Relaxed surfaces of NaBeN (P63/mmc)

Miller indices refer to the conventional cell with roughly a = 2.9 Å, c = 7.7 Å. A slab's termination, or an adsorbate's site, needn't be the most stable one. Unless it was free, the lattice is the bulk crystal's, which may come from another functional.

A (10-10) slab (10 Be, 10 N and 10 Na atoms), relaxed in r2SCAN:
30
Lattice="2.9381 0 0 0 7.9458 0 0 0 28.3906" pbc="T T F"
Be 1.469 1.986 7.97
N 0 1.986 8.239
Na 1.469 4.458 8.846
Na 1.469 7.461 8.846
Be 0 1.986 9.995
N 0 5.959 10.055
N 1.469 1.986 10.759
Be 1.469 5.959 10.88
Na 0 3.983 11.602
Na 0 7.936 11.602
Be 1.469 1.986 12.47
N 1.469 5.959 12.568
N 0 1.986 13.296
Be 0 5.959 13.395
Na 1.469 0 14.195
Na 1.469 3.973 14.195
Be 0 1.986 14.995
N 0 5.959 15.094
N 1.469 1.986 15.822
Be 1.469 5.959 15.921
Na 0 0.01 16.788
Na 0 3.963 16.788
Be 1.469 1.986 17.511
N 1.469 5.959 17.632
N 0 1.986 18.336
Be 0 5.959 18.395
Na 1.469 0.485 19.545
Na 1.469 3.488 19.545
N 0 5.959 20.151
Be 1.469 5.959 20.42

A (0001) slab (8 Be, 8 N and 8 Na atoms), relaxed in r2SCAN:
24
Lattice="2.9381 0 0 0 5.089 0 0 0 30.7117" pbc="T T F"
Na 0 4.97 7.578
N 1.469 0.826 9.255
Be 0 1.757 9.259
Be 1.469 4.191 9.431
N 0 3.399 9.561
Na 0 0.022 11.355
Na 1.469 2.524 11.363
Be 1.469 0.845 13.37
N 0 1.695 13.366
Be 0 3.395 13.36
N 1.469 4.242 13.376
Na 1.469 2.548 15.352
Na 0 5.085 15.36
N 1.469 0.849 17.345
Be 0 1.699 17.342
N 0 3.391 17.335
Be 1.469 4.238 17.352
Na 0 0.021 19.349
Na 1.469 2.522 19.357
N 1.469 4.234 21.151
Be 0 3.443 21.281
Be 1.469 0.787 21.452
N 0 1.718 21.457
Na 1.469 2.663 23.133

A (11-22) slab (16 Be, 16 N and 16 Na atoms), relaxed in r2SCAN:
48
Lattice="5.089 0 0 0 8.4717 0 0 0 25.843" pbc="T T F"
Na 3.12 0.722 7.313
Na 0.816 2.93 7.287
Na 0.412 6.711 7.453
N 0.823 0.628 8.031
N 1.654 4.914 7.999
Be 3.056 4.748 8.532
Be 4.861 0.449 9.21
Be 1.734 0.641 9.436
Be 0.827 4.828 9.437
N 4.239 4.925 9.502
N 3.337 0.664 9.616
Na 2.547 6.819 9.764
Na 4.865 2.713 10.103
N 0.663 0.363 10.789
Be 3.307 4.525 10.896
N 1.641 4.639 10.902
Be 4.037 0.27 11.047
Na 2.376 2.23 11.449
Na 5.049 6.391 11.362
N 4.166 4.032 12.235
Be 0.763 4.085 12.246
Be 1.536 8.297 12.193
N 3.196 8.362 12.363
Na 2.446 5.913 12.857
Na 4.99 1.699 12.986
N 0.651 7.722 13.48
Be 3.307 3.528 13.597
N 1.622 3.58 13.608
Be 4.081 7.787 13.65
Na 4.92 5.383 14.394
Na 2.504 1.221 14.481
Be 1.493 7.342 14.796
N 4.185 2.974 14.941
Be 0.762 3.087 14.947
N 3.208 7.249 15.054
Na 2.32 4.899 15.74
Na 0.002 0.794 16.079
N 0.793 6.948 16.227
N 1.695 2.687 16.341
Be 3.372 2.784 16.406
Be 4.279 6.972 16.407
Be 2.317 7.164 16.633
Be 0.512 2.865 17.311
N 4.198 2.699 17.844
N 3.367 6.984 17.812
Na 2.956 0.901 18.39
Na 0.575 6.89 18.53
Na 3.36 4.683 18.556

A (11-21) slab (32 Be, 32 N and 32 Na atoms), relaxed in r2SCAN with the first 34 atoms held:
96
Lattice="8.4717 0 0 -3.057 9.708 0 0 0 26.3766" pbc="T T F"
Be 0.844 1.155 11.383
N -0.175 4.391 11.383
Be -0.684 6.009 11.383
N -1.703 9.245 11.383
Na 2.198 3.36 11.744
Na 0.669 8.214 11.744
Be 5.08 0.71 12.105
N 4.571 2.328 12.105
Be 3.552 5.564 12.105
N 3.042 7.182 12.105
Na 5.924 4.533 12.466
Na 4.396 9.387 12.466
N 0.335 1.884 12.827
Be -0.175 3.502 12.827
N -1.194 6.738 12.827
Be -1.703 8.356 12.827
Na 2.707 0.853 13.188
Na 1.179 5.707 13.188
Be 4.061 3.057 13.549
N 3.552 4.675 13.549
Be 2.533 7.911 13.549
N 2.023 9.529 13.549
Na 6.434 2.026 13.911
Na 4.905 6.88 13.911
Be 0.335 0.995 14.272
N -0.684 4.231 14.272
Be -1.194 5.849 14.272
N -2.213 9.085 14.272
Na 1.688 3.199 14.633
Na 0.16 8.053 14.633
Be 4.571 0.55 14.994
N 4.061 2.168 14.994
Be 3.042 5.404 14.994
N 2.533 7.022 14.994
Na 3.19 6.946 7.013
Na 6.262 4.964 7.185
Na 3.914 1.19 7.303
N 5.977 0.173 7.838
Na 1.887 3.856 7.784
N 4.022 4.971 7.78
Na 5.263 8.796 7.78
Na 7.239 2.264 7.933
Na 0.649 8.064 8.251
N -0.241 4.388 8.436
N -1.088 9.486 8.516
Be 4.455 3.868 8.801
Be 3.075 8.857 9.004
Be 1.213 0.958 9.087
Be 5.495 0.976 9.215
Be -0.586 5.662 9.181
Be 3.904 5.811 9.204
N 4.966 2.488 9.293
N 3.473 7.377 9.319
Be 0.143 3.642 9.917
Be -1.207 8.555 9.943
N 0.765 2.11 9.968
N -0.641 6.964 9.994
Na 1.716 5.859 10.213
Na 3.299 1.053 10.262
N 4.039 4.819 10.609
N 2.524 9.655 10.6
Be 4.55 3.224 10.74
Na 5.448 7.031 10.792
Be 3.027 8.039 10.774
Na 6.931 2.172 10.908
Na 5.427 4.387 15.469
Be -0.664 3.335 15.636
Be -2.198 8.228 15.602
Na 3.853 9.236 15.584
N -0.152 1.74 15.768
N -1.695 6.612 15.776
Na 0.587 5.506 16.114
Na 2.17 0.7 16.164
N 3.121 4.449 16.408
Be 2.036 7.712 16.433
N 1.471 9.303 16.383
Be 3.743 2.917 16.46
N -1.08 4.071 17.084
N -2.644 8.89 17.058
Be -0.018 0.748 17.172
Be 4.472 0.897 17.195
Be -1.609 5.583 17.161
Be 2.673 5.601 17.29
Be -2.246 7.41 17.373
Be -0.568 2.692 17.576
N 4.128 2.171 17.94
N 1.917 6.781 17.861
Na 0.18 8.203 18.125
Na 5.119 4.295 18.443
N 6.381 6.386 18.539
N -0.136 1.588 18.597
Na 2 2.703 18.592
Na 4.038 7.472 18.596
Na -0.027 5.369 19.074
Na 6.096 1.595 19.192
Na -2.361 9.321 19.364
